Relaxed crystal structures

Mn2TcSi (I4/mmm), relaxed in r2SCAN:
{"group": "I4/mmm", "cell": {"a": 3.861, "c": 7.074}, "sites": [["Mn", "4d", 0, 0.5, 0.25], ["Tc", "2a", 0, 0, 0], ["Si", "2b", 0, 0, 0.5]]}

TcMn2C (Pnma), relaxed in PBEsol:
{"group": "Pnma", "cell": {"a": 5.038, "b": 7.019, "c": 4.437}, "sites": [["Mn", "8d", 0.1828, 0.0685, 0.3362], ["Tc", "4c", 0.0338, 0.25, 0.8386], ["C", "4c", 0.893, 0.25, 0.3914]]}

TcMn2B (I-4), relaxed in r2SCAN:
{"group": "I-4", "cell": {"a": 8.915, "c": 4.477}, "sites": [["Tc", "8g", 0.0824, 0.1148, 0.2611], ["Mn", "8g", 0.3622, 0.0373, 0.9857], ["Mn", "8g", 0.1682, 0.2197, 0.7577], ["B", "8g", 0.298, 0.0481, 0.4856]]}

TcMn2B (Cmcm), relaxed in r2SCAN:
{"group": "Cmcm", "cell": {"a": 3.063, "b": 8.328, "c": 6.921}, "sites": [["Mn", "8f", 0, 0.1422, 0.0536], ["Tc", "4c", 0, 0.4347, 0.25], ["B", "4c", 0, 0.7315, 0.25]]}

TcFe2B (Cmcm), relaxed in r2SCAN:
{"group": "Cmcm", "cell": {"a": 2.935, "b": 8.427, "c": 6.783}, "sites": [["Fe", "8f", 0, 0.1437, 0.0534], ["Tc", "4c", 0, 0.441, 0.25], ["B", "4c", 0, 0.7346, 0.25]]}

TcMn2C (P63/mmc), relaxed in r2SCAN:
{"group": "P6_3/mmc", "cell": {"a": 2.778, "c": 13.213}, "sites": [["Mn", "4f", "1/3", "2/3", 0.0876], ["Tc", "2d", "1/3", "2/3", 0.75], ["C", "2a", 0, 0, 0]]}

TcFe2B (I-4), relaxed in r2SCAN:
{"group": "I-4", "cell": {"a": 8.85, "c": 4.374}, "sites": [["Tc", "8g", 0.0816, 0.1137, 0.2577], ["Fe", "8g", 0.3687, 0.0401, 0.9857], ["Fe", "8g", 0.1679, 0.2239, 0.757], ["B", "8g", 0.2966, 0.0527, 0.4894]]}

TcMn2B (Pnma), relaxed in r2SCAN:
{"group": "Pnma", "cell": {"a": 5.674, "b": 7.002, "c": 4.466}, "sites": [["Mn", "8d", 0.1838, 0.0518, 0.373], ["Tc", "4c", 0.0309, 0.25, 0.8865], ["B", "4c", 0.8899, 0.25, 0.4067]]}

TcMn2C (Cmcm), relaxed in r2SCAN:
{"group": "Cmcm", "cell": {"a": 2.795, "b": 8.553, "c": 7.268}, "sites": [["Mn", "8f", 0, 0.133, 0.0672], ["Tc", "4c", 0, 0.4091, 0.25], ["C", "4c", 0, 0.7161, 0.25]]}

TcCo2B (Cmcm), relaxed in r2SCAN:
{"group": "Cmcm", "cell": {"a": 2.862, "b": 8.483, "c": 6.681}, "sites": [["Co", "8f", 0, 0.1427, 0.0582], ["Tc", "4c", 0, 0.4384, 0.25], ["B", "4c", 0, 0.7359, 0.25]]}

TcCo2Pt (Cmcm), relaxed in PBEsol:
{"group": "Cmcm", "cell": {"a": 5.341, "b": 8.838, "c": 4.163}, "sites": [["Co", "8g", 0.2625, 0.0839, 0.25], ["Tc", "4c", 0, 0.3432, 0.25], ["Pt", "4c", 0, 0.8403, 0.25]]}

TcCo2Zn (I4/mmm), relaxed in PBEsol:
{"group": "I4/mmm", "cell": {"a": 3.65, "c": 6.977}, "sites": [["Tc", "2a", 0, 0, 0], ["Co", "4d", 0, 0.5, 0.25], ["Zn", "2b", 0, 0, 0.5]]}

TcCo2Ru (P3m1), relaxed in r2SCAN:
{"group": "P3m1", "cell": {"a": 2.656, "c": 8.218}, "sites": [["Co", "1a", 0, 0, 0], ["Co", "1b", "1/3", "2/3", 0.228], ["Tc", "1a", 0, 0, 0.4875], ["Ru", "1b", "1/3", "2/3", 0.7418]]}

TcFe2P (I-4), relaxed in r2SCAN:
{"group": "I-4", "cell": {"a": 9.266, "c": 4.491}, "sites": [["Tc", "8g", 0.0726, 0.1105, 0.2506], ["Fe", "8g", 0.3642, 0.0392, 0.9949], ["Fe", "8g", 0.1633, 0.2248, 0.7629], ["P", "8g", 0.2979, 0.0568, 0.4974]]}
